Relaxed structures from a DFT study of a free-standing (001) film of 6 cation layers cut from polar orthorhombic (Pca21) Hf0.5Zr0.5O2; polar axis c, Hf and Zr in alternate planes, 1×2 cell, with 2 × (OH⁻ added on the positive face and H⁺ added on the negative face), doped with 2 N for O and 1 O vacancy per 53 Å² cell

They can include metastable forms, forms that only their symmetry keeps from distorting, and reference structures, such as a clean host or a free molecule. Many lattices were held, and may come from another functional. Learned potentials proposed many of the starting structures, and made any amorphous part.

A film (4 H, 12 Hf, 2 N, 47 O and 12 Zr atoms), relaxed in r2SCAN+rVV10:
77
Lattice="5.0381 0 0 -0.0032 10.4978 0 0 0 30.5" pbc="T T F"
H 1.493 2.029 6.989
O 2.119 1.39 7.361
O 2.684 4.323 7.416
H 3.452 4.933 7.371
O 4.686 6.131 8.04
O 0.607 8.755 8.127
O 0.288 3.345 8.271
O 4.385 0.725 8.648
Zr 3.54 2.582 8.654
Hf 1.188 5.05 8.73
Hf 1.179 0.076 8.765
Zr 4.055 7.85 8.833
O 2.359 6.63 9.704
O 2.763 9.325 9.722
O 2.179 1.446 9.971
O 2.687 4.007 9.962
O 0.39 4.773 10.642
O 4.682 7.349 10.647
O 0.445 9.957 10.694
O 4.512 2.227 10.788
Hf 3.704 0.371 11.089
Zr 1.496 8.195 11.111
Hf 3.627 5.505 11.183
Zr 1.304 2.916 11.263
O 2.814 9.368 12.328
O 2.315 1.457 12.444
O 2.339 6.735 12.366
O 2.735 4.142 12.471
O 4.671 0.76 13.063
O 4.665 6.006 13.058
O 0.498 8.609 13.081
O 0.448 3.404 13.177
Zr 3.716 2.543 13.687
Hf 1.363 5.206 13.735
Zr 3.762 7.822 13.66
Hf 1.381 10.426 13.652
O 2.328 1.342 14.945
O 2.35 6.601 14.936
O 2.763 9.245 14.893
O 2.776 3.998 14.99
O 0.393 9.933 15.52
O 4.678 2.07 15.581
O 0.422 4.721 15.599
O 4.653 7.306 15.587
Hf 3.708 0.3 16.175
Zr 1.391 2.911 16.23
Hf 3.72 5.514 16.239
Zr 1.357 8.162 16.152
O 2.712 9.382 17.401
O 2.364 1.487 17.473
O 2.807 4.14 17.53
O 2.34 6.73 17.46
O 4.705 0.773 18.023
O 0.466 3.419 18.094
O 0.4 8.651 18.073
O 4.749 6.071 18.187
Zr 3.626 7.847 18.634
Hf 1.35 10.418 18.703
Zr 3.808 2.543 18.751
Hf 1.458 5.197 18.835
O 2.363 1.301 19.949
O 2.763 9.312 19.888
O 2.832 3.898 20.046
N 2.534 6.662 20.158
O 0.418 4.576 20.564
O 0.299 9.761 20.601
O 4.807 1.913 20.674
Hf 3.833 5.504 21.241
Hf 3.543 0.226 21.29
Zr 1.549 2.775 21.255
Zr 1.493 8.24 21.308
O 5.022 6.975 21.866
O 2.576 1.614 22.447
O 2.705 9.248 22.442
N 2.52 4.534 22.693
H 1.826 5.2 23.035
H 2.882 4.05 23.511

A film (4 H, 12 Hf, 2 N, 47 O and 12 Zr atoms), relaxed in r2SCAN+rVV10:
77
Lattice="5.0381 0 0 -0.0032 10.4978 0 0 0 30.4" pbc="T T F"
H 1.483 1.92 6.991
O 2.111 1.279 7.359
O 2.68 4.207 7.411
H 3.448 4.817 7.367
O 4.681 6.017 8.04
O 0.609 8.637 8.127
O 0.283 3.231 8.267
O 4.379 0.608 8.632
Zr 3.536 2.465 8.649
Hf 1.185 4.935 8.726
Zr 4.052 7.736 8.832
Hf 1.169 10.46 8.761
O 2.357 6.515 9.698
O 2.76 9.212 9.729
O 2.174 1.328 9.971
O 2.68 3.89 9.956
O 0.385 4.657 10.639
O 4.68 7.236 10.647
O 0.436 9.845 10.688
O 4.506 2.11 10.78
Hf 3.697 0.256 11.094
Zr 1.491 8.088 11.111
Hf 3.621 5.391 11.174
Zr 1.296 2.8 11.26
O 2.81 9.26 12.342
O 2.336 6.623 12.354
O 2.307 1.344 12.451
O 2.726 4.029 12.459
O 4.671 0.649 13.062
O 4.658 5.893 13.058
O 0.499 8.506 13.076
O 0.436 3.293 13.176
Zr 3.703 2.429 13.688
Hf 1.366 5.094 13.724
Zr 3.765 7.717 13.653
Hf 1.37 10.317 13.668
O 2.36 6.502 14.909
O 2.77 9.138 14.927
O 2.317 1.23 14.96
O 2.765 3.878 14.966
O 4.696 7.198 15.548
O 0.388 9.832 15.543
O 4.654 1.958 15.589
O 0.442 4.604 15.605
Hf 3.696 0.186 16.23
Zr 1.36 2.77 16.218
Hf 3.736 5.429 16.181
Zr 1.39 8.07 16.17
O 2.389 6.63 17.413
O 2.317 1.389 17.487
O 2.777 4.022 17.459
O 2.735 9.278 17.5
O 4.682 0.675 18.051
O 4.716 5.919 18.081
O 0.418 8.535 18.073
O 0.391 3.349 18.181
Hf 1.487 5.093 18.631
Zr 3.743 7.701 18.72
Zr 3.662 2.484 18.802
Hf 1.29 10.302 18.775
O 2.29 1.175 19.947
O 2.307 6.562 19.888
N 2.59 3.942 20.147
O 2.743 9.102 20.056
O 4.697 1.815 20.556
O 4.764 7.005 20.616
O 0.302 9.724 20.724
Hf 3.526 0.222 21.253
Zr 1.323 2.723 21.309
Hf 3.6 5.46 21.287
Zr 1.482 7.929 21.263
O 0.097 4.297 21.828
O 2.498 1.604 22.43
O 2.425 6.541 22.442
N 2.634 9.322 22.749
H 3.118 8.615 23.296
H 2.161 9.934 23.409

A film (4 H, 12 Hf, 2 N, 47 O and 12 Zr atoms), relaxed in r2SCAN+rVV10:
77
Lattice="5.0381 0 0 -0.0032 10.4978 0 0 0 30.5" pbc="T T F"
H 1.57 1.848 7.017
O 2.188 1.214 7.41
H 3.508 4.76 7.416
O 2.741 4.15 7.464
O 4.745 5.956 8.086
O 0.65 8.594 8.153
O 0.346 3.17 8.322
O 4.444 0.561 8.729
Zr 3.598 2.415 8.706
Hf 1.245 4.876 8.781
Hf 1.235 10.399 8.812
Zr 4.114 7.675 8.877
O 2.416 6.457 9.751
O 2.817 9.151 9.76
O 2.233 1.277 10.021
O 2.745 3.835 10.01
O 0.448 4.595 10.693
O 4.744 7.174 10.689
O 0.505 9.778 10.736
O 4.564 2.067 10.866
Hf 3.767 0.198 11.132
Hf 3.686 5.332 11.231
Zr 1.556 8.022 11.161
Zr 1.369 2.741 11.319
O 2.398 6.56 12.418
O 2.876 9.197 12.372
O 2.376 1.278 12.497
O 2.791 3.973 12.517
O 4.743 0.588 13.101
O 4.727 5.82 13.096
O 0.554 8.439 13.11
O 0.534 3.221 13.263
Zr 3.795 2.363 13.717
Zr 3.823 7.647 13.713
Hf 1.441 10.236 13.701
Hf 1.424 5.046 13.797
O 2.412 1.164 14.993
O 2.852 3.819 15.015
O 2.404 6.43 14.991
O 2.811 9.065 14.95
O 4.747 7.107 15.564
O 0.427 9.784 15.563
O 4.731 1.913 15.652
O 0.485 4.508 15.707
Zr 1.494 2.686 16.163
Zr 1.425 8.011 16.223
Hf 3.772 0.134 16.307
Hf 3.782 5.384 16.297
O 2.264 1.347 17.537
O 2.416 6.615 17.522
O 2.716 9.255 17.469
O 2.696 3.946 17.565
O 0.341 8.528 18.038
O 4.643 0.703 18.142
O 4.748 5.832 18.097
Hf 1.488 5.092 18.797
Hf 1.324 10.247 18.75
Zr 3.72 7.687 18.853
Zr 3.571 2.404 19.014
O 0.342 3.378 19.04
N 2.618 9.062 20
O 2.131 1.152 20.051
O 2.272 6.487 20.077
N 2.627 3.921 20.313
O 4.748 6.871 20.648
O 4.464 1.698 20.823
O 0.137 9.6 20.765
Zr 1.082 2.762 21.192
Zr 1.433 8.074 21.312
Hf 3.375 10.466 21.314
Hf 3.615 5.389 21.387
O 0.079 4.279 22.037
O 2.199 1.578 22.571
O 2.471 9.236 22.609
O 2.425 6.428 22.71
H 1.885 1.204 23.399
H 2.739 6.908 23.483

A film (4 H, 12 Hf, 2 N, 47 O and 12 Zr atoms), relaxed in r2SCAN+rVV10:
77
Lattice="5.0381 0 0 -0.0032 10.4978 0 0 0 30.5" pbc="T T F"
H 1.343 2.07 6.996
O 1.967 1.433 7.376
O 2.531 4.364 7.432
H 3.298 4.975 7.387
O 4.532 6.174 8.054
O 0.456 8.796 8.148
O 0.135 3.389 8.293
O 4.232 0.77 8.657
Zr 3.386 2.625 8.67
Hf 1.034 5.094 8.746
Hf 1.024 0.121 8.78
Zr 3.901 7.891 8.849
O 2.207 6.672 9.724
O 2.611 9.37 9.743
O 2.027 1.489 9.988
O 2.533 4.051 9.98
O 0.233 4.819 10.656
O 4.529 7.393 10.663
O 0.291 10.007 10.707
O 4.356 2.27 10.806
Hf 3.549 0.415 11.11
Zr 1.339 8.244 11.13
Hf 3.472 5.552 11.201
Zr 1.148 2.962 11.278
O 2.185 6.783 12.39
O 2.66 9.418 12.352
O 2.158 1.504 12.465
O 2.577 4.192 12.488
O 4.517 0.807 13.093
O 4.511 6.05 13.081
O 0.338 8.665 13.069
O 0.288 3.457 13.183
Zr 3.556 2.598 13.698
Zr 3.615 7.874 13.675
Hf 1.229 10.466 13.673
Hf 1.215 5.253 13.758
O 2.605 9.279 14.928
O 2.17 1.393 14.977
O 2.604 4.028 15.005
O 2.198 6.652 14.976
O 0.249 9.96 15.524
O 4.518 2.14 15.59
O 0.268 4.728 15.611
O 4.538 7.367 15.56
Hf 3.593 0.335 16.198
Zr 1.227 2.942 16.234
Hf 3.603 5.591 16.248
Zr 1.231 8.212 16.215
O 2.182 1.532 17.488
O 2.664 4.168 17.534
O 2.223 6.788 17.524
O 2.636 9.432 17.464
O 4.637 0.88 17.929
O 4.691 6.115 17.98
O 0.271 8.772 18.147
O 0.316 3.506 18.373
Zr 3.564 2.599 18.695
Zr 3.582 7.882 18.689
Hf 1.275 0.027 18.77
Hf 1.353 5.285 18.846
O 2.662 1.134 19.916
O 2.79 6.449 20.027
N 2.418 9.076 20.072
N 2.595 3.776 20.252
O 0.186 0.832 20.536
O 0.38 6.006 20.57
Zr 1.456 2.286 21.326
Hf 3.832 5.012 21.308
Zr 1.555 7.712 21.342
Hf 3.553 10.285 21.326
O 4.888 8.688 21.417
O 0.005 3.573 21.957
O 2.571 1.176 22.496
O 2.706 6.13 22.646
O 2.509 8.97 22.804
H 1.97 9.602 23.296
H 2.967 6.474 23.504

A film (4 H, 12 Hf, 2 N, 47 O and 12 Zr atoms), relaxed in r2SCAN+rVV10:
77
Lattice="5.0381 0 0 -0.0032 10.4978 0 0 0 30.4" pbc="T T F"
H 1.489 1.9 7.005
O 2.111 1.263 7.388
O 2.672 4.195 7.442
H 3.44 4.806 7.395
O 4.674 6.003 8.063
O 0.59 8.633 8.147
O 0.275 3.218 8.297
O 4.371 0.602 8.683
Zr 3.528 2.458 8.683
Hf 1.175 4.922 8.755
Hf 1.162 10.448 8.79
Zr 4.042 7.721 8.857
O 2.347 6.503 9.725
O 2.749 9.199 9.743
O 2.163 1.321 10.001
O 2.672 3.881 9.989
O 0.376 4.647 10.667
O 4.671 7.224 10.672
O 0.432 9.833 10.718
O 4.495 2.108 10.818
Hf 3.693 0.247 11.114
Zr 1.485 8.072 11.135
Hf 3.613 5.379 11.207
Zr 1.288 2.791 11.293
O 2.804 9.248 12.349
O 2.328 6.61 12.386
O 2.302 1.335 12.479
O 2.717 4.019 12.496
O 4.662 0.641 13.092
O 4.653 5.875 13.083
O 0.492 8.492 13.097
O 0.431 3.281 13.214
Zr 3.697 2.419 13.718
Zr 3.758 7.703 13.677
Hf 1.371 10.305 13.682
Hf 1.356 5.082 13.763
O 2.345 6.484 14.947
O 2.759 9.126 14.915
O 2.311 1.222 14.994
O 2.755 3.865 15.008
O 0.381 9.823 15.547
O 4.65 1.96 15.632
O 4.674 7.175 15.571
O 0.429 4.585 15.658
Hf 3.708 0.172 16.246
Hf 3.722 5.415 16.234
Zr 1.375 8.056 16.177
Zr 1.36 2.761 16.254
O 2.707 9.263 17.428
O 2.291 1.365 17.524
O 2.752 4.002 17.511
O 2.359 6.621 17.467
O 0.369 8.547 18.048
O 4.639 0.668 18.102
O 4.695 5.873 18.124
O 0.388 3.321 18.324
Hf 1.468 5.108 18.686
Hf 1.342 10.287 18.73
Zr 3.712 7.714 18.757
Zr 3.641 2.447 18.85
O 2.206 1.19 20.034
O 2.265 6.513 20.012
N 2.69 9.106 19.96
N 2.592 3.925 20.209
O 4.744 6.989 20.644
O 4.597 1.82 20.666
O 0.246 9.704 20.746
Hf 3.485 0.016 21.231
Zr 1.242 2.718 21.25
Hf 3.634 5.449 21.267
Zr 1.5 8.125 21.262
O 0.125 4.314 21.821
O 2.564 9.31 22.546
O 2.384 1.621 22.626
O 2.493 6.462 22.652
H 2.061 1.081 23.354
H 2.856 6.956 23.395

A film (4 H, 12 Hf, 2 N, 47 O and 12 Zr atoms), relaxed in r2SCAN+rVV10:
77
Lattice="5.0381 0 0 -0.0032 10.4978 0 0 0 30.4" pbc="T T F"
H 1.597 1.98 6.98
O 2.237 1.335 7.32
H 3.597 4.859 7.321
O 2.826 4.253 7.359
O 4.823 6.066 8.02
O 0.783 8.668 8.113
O 0.424 3.286 8.217
O 4.527 0.644 8.5
Zr 3.686 2.493 8.595
Hf 1.31 0.014 8.72
Hf 1.341 4.978 8.678
Zr 4.196 7.796 8.791
O 2.502 6.564 9.653
O 2.906 9.263 9.717
O 2.325 1.363 9.939
O 2.822 3.922 9.901
O 0.546 4.697 10.607
O 4.824 7.278 10.601
O 0.553 9.896 10.645
O 4.658 2.129 10.699
Hf 3.818 0.3 11.108
Hf 3.783 5.435 11.099
Zr 1.618 8.149 11.066
Zr 1.423 2.823 11.22
O 2.478 6.66 12.293
O 2.901 9.305 12.329
O 2.416 1.403 12.429
O 2.866 4.064 12.372
O 4.784 0.7 13.035
O 4.776 5.919 13.007
O 0.585 8.537 13.055
O 0.522 3.384 13.182
Hf 1.572 5.164 13.554
Hf 1.471 10.352 13.644
Zr 3.779 2.509 13.721
Zr 3.875 7.719 13.658
O 2.429 1.219 14.919
O 2.328 6.566 14.869
O 2.841 9.14 14.908
N 2.74 3.968 14.979
O 4.735 7.071 15.496
O 4.76 1.997 15.578
O 0.453 9.829 15.551
Zr 1.421 8.008 16.119
Hf 3.74 0.218 16.156
Zr 1.448 2.92 16.232
Hf 3.653 5.356 16.254
N 0.457 4.69 16.859
O 2.744 9.293 17.431
O 2.22 1.373 17.46
O 2.584 6.612 17.536
O 2.851 3.9 17.737
O 0.316 8.452 17.903
O 4.584 0.757 18.062
Hf 1.244 10.277 18.487
Hf 1.361 5.059 18.746
Zr 3.658 7.892 18.934
Zr 3.515 2.328 19.006
O 0.233 3.374 19.316
O 4.89 6.21 19.675
O 2.173 9.053 19.886
O 2.028 1.056 19.955
O 2.409 6.528 20.091
O 2.522 3.824 20.348
O 4.636 9.07 20.492
O 4.403 1.41 20.839
Zr 0.925 2.65 21.216
Hf 3.105 10.301 21.247
Hf 3.763 5.444 21.368
Zr 1.149 7.696 21.394
O 4.898 3.981 22.125
O 4.63 6.937 22.294
O 2.092 1.364 22.509
O 2.097 5.939 22.477
O 2.132 9.057 22.456
H 1.806 1.036 23.366
H 1.935 5.873 23.42

A film (4 H, 12 Hf, 2 N, 47 O and 12 Zr atoms), relaxed in r2SCAN+rVV10:
77
Lattice="5.0381 0 0 -0.0032 10.4978 0 0 0 30.4" pbc="T T F"
H 1.68 2.005 6.994
O 2.314 1.364 7.352
O 2.896 4.284 7.391
H 3.667 4.891 7.352
O 4.896 6.089 8.038
O 0.829 8.713 8.128
O 0.497 3.313 8.266
O 4.597 0.69 8.575
Zr 3.752 2.535 8.634
Hf 1.413 5.01 8.714
Hf 1.381 0.046 8.751
Zr 4.256 7.817 8.805
O 2.568 6.598 9.674
O 2.97 9.295 9.718
O 2.899 3.959 9.937
O 2.394 1.399 9.973
O 0.625 4.73 10.645
O 4.891 7.311 10.613
O 0.629 9.933 10.679
O 4.722 2.175 10.773
Hf 3.897 0.333 11.133
Hf 3.865 5.473 11.141
Zr 1.685 8.18 11.08
Zr 1.502 2.853 11.257
O 2.543 6.7 12.317
O 2.972 9.333 12.313
O 2.937 4.091 12.408
O 2.486 1.424 12.465
O 4.848 5.933 13.016
O 4.84 0.733 13.114
O 0.646 8.574 13.079
O 0.6 3.414 13.238
Hf 1.633 5.216 13.559
Zr 3.861 2.53 13.731
Zr 3.919 7.793 13.699
Hf 1.583 10.345 13.684
O 2.444 6.554 14.91
N 2.929 9.168 14.941
O 2.461 1.308 14.964
N 2.773 4.008 15.028
O 4.883 6.981 15.532
O 4.798 2.072 15.652
O 0.539 9.879 15.661
Zr 1.546 8.065 16.115
Hf 3.777 0.185 16.159
Zr 1.554 2.837 16.221
Hf 3.72 5.392 16.252
O 0.495 4.668 16.938
O 2.281 1.35 17.494
O 2.835 9.282 17.52
O 2.627 6.568 17.562
O 2.889 3.895 17.741
O 0.397 8.44 17.964
O 4.645 0.755 18.136
Hf 1.291 10.248 18.539
Hf 1.471 5.082 18.82
Zr 3.6 2.319 18.986
Zr 3.741 7.908 18.957
O 0.338 3.353 19.284
O 4.891 6.141 19.619
O 2.107 1.075 19.984
O 2.265 9.065 19.963
O 2.429 6.56 20.11
O 2.596 3.887 20.363
O 4.746 9.136 20.501
O 4.456 1.48 20.892
Zr 1.006 2.655 21.201
Hf 3.199 10.339 21.28
Hf 3.789 5.474 21.388
Zr 1.259 7.759 21.48
O 0.065 4.117 22.099
O 4.648 7.011 22.228
O 2.168 1.419 22.527
O 2.226 9.125 22.522
O 2.164 5.976 22.584
H 1.425 5.361 22.738
H 1.908 1.127 23.406

A film (4 H, 12 Hf, 2 N, 47 O and 12 Zr atoms), relaxed in r2SCAN+rVV10:
77
Lattice="5.0381 0 0 -0.0032 10.4978 0 0 0 30.4" pbc="T T F"
H 1.586 1.879 7.006
O 2.229 1.236 7.344
H 3.599 4.76 7.341
O 2.827 4.154 7.377
O 4.822 5.973 8.037
O 0.421 3.19 8.225
O 0.806 8.556 8.185
O 4.528 0.536 8.477
Zr 3.688 2.386 8.609
Hf 1.338 4.877 8.692
Zr 4.192 7.698 8.814
Hf 1.302 10.422 8.752
O 2.502 6.466 9.67
O 2.916 9.172 9.752
O 2.818 3.819 9.918
O 2.333 1.261 9.965
O 0.538 4.603 10.618
O 4.817 7.183 10.626
O 4.667 2.014 10.691
O 0.552 9.814 10.69
Hf 3.774 5.333 11.115
Zr 1.613 8.056 11.069
Hf 3.806 0.21 11.152
Zr 1.421 2.726 11.242
O 2.466 6.578 12.306
O 2.848 3.978 12.388
O 2.888 9.2 12.358
O 2.399 1.303 12.467
O 4.747 5.827 13.028
O 4.755 0.605 13.08
O 0.572 8.433 13.102
O 0.485 3.305 13.155
Hf 1.549 5.073 13.54
Zr 3.854 7.626 13.675
Hf 1.452 10.254 13.658
Zr 3.783 2.42 13.806
O 2.333 6.474 14.894
O 2.835 9.056 14.93
O 2.336 1.124 14.966
N 2.613 3.916 15.006
O 4.747 6.893 15.536
O 0.427 9.701 15.596
N 4.658 1.999 15.711
Zr 1.411 7.927 16.118
Hf 3.737 0.164 16.19
Zr 1.426 2.696 16.238
Hf 3.609 5.242 16.258
O 0.406 4.633 16.966
O 2.186 1.213 17.515
O 2.538 6.453 17.55
O 2.723 9.138 17.475
O 2.809 3.802 17.751
O 0.317 8.296 17.943
O 4.538 0.567 18.171
Hf 1.22 10.115 18.557
Hf 1.376 4.974 18.813
Zr 3.651 7.783 18.935
Zr 3.526 2.212 18.968
O 0.279 3.212 19.253
O 4.798 6.028 19.622
O 2.036 0.952 19.988
O 2.212 8.943 19.954
O 2.342 6.446 20.102
O 2.529 3.76 20.361
O 4.692 9.025 20.477
O 4.385 1.372 20.887
Zr 0.941 2.536 21.193
Hf 3.141 10.227 21.271
Hf 3.707 5.364 21.382
Zr 1.179 7.647 21.475
O -0.001 4.012 22.071
O 4.567 6.904 22.223
O 2.101 1.306 22.524
O 2.151 9.018 22.509
O 2.082 5.866 22.579
H 1.343 5.249 22.725
H 1.83 0.998 23.394

A film (4 H, 12 Hf, 2 N, 47 O and 12 Zr atoms), relaxed in r2SCAN+rVV10:
77
Lattice="5.0381 0 0 -0.0032 10.4978 0 0 0 30.5" pbc="T T F"
H 1.182 1.796 6.986
O 1.706 1.344 7.657
O 2.21 4.457 7.731
H 2.978 5.062 7.686
O 4.869 9.027 8.134
O 4.801 3.452 8.535
O 4.375 6.263 8.522
Zr 3.014 2.692 8.851
Hf 0.692 0.034 9.054
Hf 0.77 5.082 9.166
O 3.997 0.977 9.296
Zr 3.764 7.964 9.397
O 2.21 9.307 9.97
O 2.042 6.618 10.15
O 1.71 1.459 10.314
O 2.374 3.958 10.313
O 4.85 9.623 10.775
O 0 4.559 11.012
O 4.443 7.182 11.129
Hf 3.195 0.32 11.289
Hf 3.309 5.47 11.572
Zr 1.163 8.162 11.688
Zr 0.99 2.876 11.792
O 4.261 1.885 11.893
O 2.627 9.329 12.643
O 2.458 4.087 12.839
O 2.115 6.679 12.802
O 1.996 1.288 12.86
O 4.533 5.933 13.468
O 0.278 8.716 13.503
O 0.269 3.33 13.696
Zr 3.455 2.459 14.006
Zr 3.575 7.654 14.134
Hf 1.216 5.148 14.279
Hf 1.291 10.401 14.334
O 4.563 0.845 14.573
O 2.743 9.205 15.313
O 2.773 3.93 15.378
N 2.302 6.53 15.409
N 2.272 1.394 15.502
O 0.33 4.445 16.065
O 4.678 7.194 16.102
O 0.464 9.807 16.251
Hf 3.722 0.271 16.55
Hf 3.648 5.402 16.642
Zr 1.456 2.782 16.735
Zr 1.468 8.029 16.653
O 4.685 2.009 17.403
O 3.022 9.256 17.863
O 2.594 3.969 18.039
O 2.432 6.608 18.013
O 2.346 1.253 18.196
O 4.879 5.788 18.436
O 0.686 8.566 18.657
Zr 3.988 7.635 18.973
Zr 3.762 2.382 19.318
Hf 1.685 10.188 19.419
Hf 1.542 5.324 19.489
O 4.991 0.752 19.781
O 0.236 3.629 20.259
O 3.177 9.003 20.354
O 3.057 6.475 20.481
O 2.74 3.912 20.563
O 2.679 1.173 20.831
O 0.557 6.36 21.032
O 0.821 9.283 21.301
Hf 4.146 4.969 21.74
Hf 4.242 10.418 21.692
Zr 2.177 7.86 21.833
Zr 1.456 2.766 21.946
O 0.161 1.394 22.609
O 0.624 4.297 22.827
O 3.257 9.138 22.883
O 3.187 3.321 22.983
O 2.912 6.149 23.007
H 3.88 2.709 23.283
H 2.312 5.578 23.514

A film (4 H, 12 Hf, 2 N, 47 O and 12 Zr atoms), relaxed in r2SCAN+rVV10:
77
Lattice="5.0381 0 0 -0.0032 10.4978 0 0 0 30.4" pbc="T T F"
H 1.605 1.976 6.996
O 2.242 1.334 7.347
H 3.6 4.862 7.35
O 2.83 4.256 7.386
O 4.825 6.066 8.046
O 0.783 8.67 8.139
O 0.427 3.287 8.248
O 4.529 0.646 8.532
Zr 3.688 2.495 8.623
Hf 1.312 0.015 8.748
Hf 1.344 4.979 8.705
Zr 4.198 7.795 8.817
O 2.505 6.566 9.678
O 2.909 9.264 9.744
O 2.825 3.924 9.929
O 2.327 1.365 9.967
O 0.549 4.7 10.635
O 4.827 7.28 10.627
O 4.659 2.132 10.729
O 0.557 9.898 10.674
Hf 3.821 0.302 11.134
Hf 3.786 5.437 11.127
Zr 1.622 8.15 11.093
Zr 1.425 2.825 11.248
O 2.481 6.661 12.319
O 2.869 4.065 12.399
O 2.906 9.306 12.356
O 2.419 1.404 12.458
O 4.78 5.92 13.034
O 4.787 0.702 13.063
O 0.591 8.538 13.081
O 0.525 3.384 13.21
Hf 1.575 5.164 13.582
Zr 3.782 2.51 13.748
Zr 3.88 7.722 13.683
Hf 1.474 10.353 13.672
O 2.432 1.221 14.95
O 2.334 6.568 14.892
O 2.845 9.143 14.937
N 2.745 3.967 15.006
O 4.739 7.076 15.52
O 4.762 1.999 15.611
O 0.454 9.831 15.575
Zr 1.426 8.012 16.142
Hf 3.743 0.217 16.189
Zr 1.456 2.912 16.259
Hf 3.656 5.361 16.274
N 0.466 4.697 16.864
O 2.225 1.371 17.494
O 2.585 6.621 17.549
O 2.746 9.297 17.465
O 2.858 3.906 17.764
O 0.327 8.449 17.927
O 4.592 0.755 18.098
Hf 1.245 10.265 18.538
Hf 1.344 5.075 18.745
Zr 3.531 2.337 19.018
Zr 3.669 7.89 18.957
O 0.28 3.346 19.307
O 4.843 6.177 19.642
O 2.207 9.055 19.933
O 2.05 1.06 19.987
O 2.381 6.549 20.097
O 2.561 3.829 20.393
O 4.686 9.124 20.484
O 4.411 1.453 20.883
Zr 0.955 2.649 21.223
Hf 3.142 10.317 21.275
Hf 3.717 5.459 21.381
Zr 1.184 7.725 21.455
O 0.003 4.106 22.106
O 4.586 6.989 22.235
O 2.116 1.39 22.532
O 2.161 9.095 22.495
O 2.094 5.957 22.572
H 1.354 5.345 22.733
H 1.852 1.083 23.404

A film (4 H, 12 Hf, 2 N, 47 O and 12 Zr atoms), relaxed in r2SCAN+rVV10:
77
Lattice="5.0381 0 0 -0.0032 10.4978 0 0 0 31.1" pbc="T T F"
H 2.22 3.745 7.022
H 3.355 4.744 7.654
N 2.607 4.086 7.899
O 2.782 0.819 8.167
O 0.208 9.084 8.375
O 4.805 6.163 8.649
O 0.295 1.906 8.757
Hf 1.213 0.123 9.154
Zr 3.479 2.346 9.183
Hf 1.327 5.191 9.388
Zr 4.113 7.898 9.488
N 2.371 6.631 10.269
O 2.687 9.303 10.303
O 2.635 3.886 10.513
O 2.214 1.306 10.616
O 0.249 4.517 10.998
O 0.23 9.749 10.972
O 4.541 1.961 11.263
O 4.718 7.202 11.295
Hf 3.59 5.426 11.712
Zr 1.486 8.109 11.677
Hf 3.641 0.215 11.772
Zr 1.279 2.794 11.801
O 2.687 4.034 13.03
O 2.3 6.628 12.967
O 2.734 9.26 12.976
O 2.261 1.356 13.084
O 4.649 0.644 13.643
O 4.648 5.889 13.617
O 0.377 3.308 13.683
O 0.421 8.559 13.667
Zr 3.732 7.69 14.242
Zr 3.68 2.44 14.279
Hf 1.333 5.094 14.297
Hf 1.336 10.317 14.314
O 2.324 6.477 15.529
O 2.738 9.117 15.536
O 2.322 1.21 15.578
O 2.747 3.868 15.592
O 4.673 1.913 16.119
O 0.385 4.587 16.143
O 4.662 7.181 16.122
O 0.377 9.831 16.202
Hf 3.675 0.189 16.833
Zr 1.34 2.769 16.791
Hf 3.692 5.415 16.796
Zr 1.353 8.035 16.781
O 2.323 1.398 18.104
O 2.339 6.634 18.058
O 2.719 9.27 18.074
O 2.765 4.042 18.214
O 0.358 3.26 18.535
O 4.728 5.992 18.573
O 4.637 0.732 18.724
O 0.363 8.562 18.695
Hf 1.309 5.045 19.305
Zr 3.697 7.672 19.307
Hf 1.31 10.355 19.295
Zr 3.714 2.513 19.477
O 2.638 9.082 20.54
O 2.235 1.15 20.598
O 4.937 4.285 20.641
O 2.286 6.459 20.587
O 2.425 3.877 20.955
O 4.694 6.998 21.342
O 0.174 9.67 21.297
O 4.562 1.793 21.357
Hf 3.406 0.05 21.837
Zr 1.432 8.044 21.843
Hf 3.713 5.328 21.876
Zr 0.903 2.983 22.07
O 2.245 1.642 23.141
O 2.259 6.337 23.124
O 2.477 9.266 23.067
O 4.816 4.201 23.163
H 2.119 1.352 24.05
H 2.316 6.433 24.078

A film (4 H, 12 Hf, 2 N, 47 O and 12 Zr atoms), relaxed in r2SCAN+rVV10:
77
Lattice="5.0381 0 0 -0.0032 10.4978 0 0 0 31.1" pbc="T T F"
H 2.173 4.028 6.991
H 3.375 4.983 7.616
N 2.602 4.36 7.85
O 2.454 1.147 8.184
O 0.038 9.383 8.511
O 0.19 3.385 8.628
O 4.847 6.375 8.625
Zr 3.47 2.616 9.077
Hf 1.129 5.073 9.295
Hf 1.233 0.16 9.426
Zr 4.122 7.946 9.587
N 2.366 6.625 10.315
O 2.646 9.378 10.309
O 4.952 1.516 10.541
O 2.612 3.899 10.5
O 2.454 1.424 10.698
O 0.211 9.507 11.087
O 0.222 4.432 11.163
O 4.723 7.098 11.381
Hf 3.717 0.192 11.749
Hf 3.545 5.418 11.714
Zr 1.515 7.98 11.71
Zr 1.307 2.769 11.792
O 2.7 3.949 13.028
O 2.289 6.544 13.039
O 2.791 9.214 12.965
O 2.368 1.314 13.106
O 4.805 0.719 13.449
O 0.382 3.251 13.666
O 4.631 5.834 13.725
O 0.462 8.516 13.787
Zr 3.693 2.421 14.328
Hf 1.334 5.037 14.317
Zr 3.759 7.638 14.278
Hf 1.398 10.275 14.302
O 2.354 1.165 15.598
O 2.743 3.829 15.615
O 2.315 6.438 15.568
O 2.775 9.095 15.551
O 4.702 1.854 16.118
O 0.379 4.527 16.167
O 4.649 7.154 16.195
O 0.4 9.816 16.206
Zr 1.351 2.722 16.827
Hf 3.695 5.383 16.824
Zr 1.36 8.009 16.785
Hf 3.695 0.139 16.869
O 2.338 1.357 18.131
O 2.332 6.597 18.087
O 2.721 9.228 18.096
O 2.77 4.001 18.24
O 0.363 3.216 18.561
O 4.724 5.942 18.612
O 0.363 8.53 18.711
O 4.65 0.695 18.754
Hf 1.317 5.008 19.333
Zr 3.702 7.629 19.324
Hf 1.32 10.311 19.326
Zr 3.724 2.474 19.515
O 2.253 1.108 20.623
O 2.295 6.419 20.617
O 2.652 9.04 20.568
O 4.948 4.243 20.673
O 2.435 3.838 20.987
O 0.19 9.633 21.323
O 4.577 1.754 21.394
O 4.707 6.961 21.372
Hf 3.421 0.011 21.866
Hf 3.724 5.294 21.904
Zr 1.445 8.005 21.873
Zr 0.912 2.951 22.107
O 2.49 9.229 23.097
O 2.256 1.603 23.171
O 4.827 4.171 23.196
O 2.273 6.303 23.155
H 2.123 1.301 24.074
H 2.331 6.399 24.109
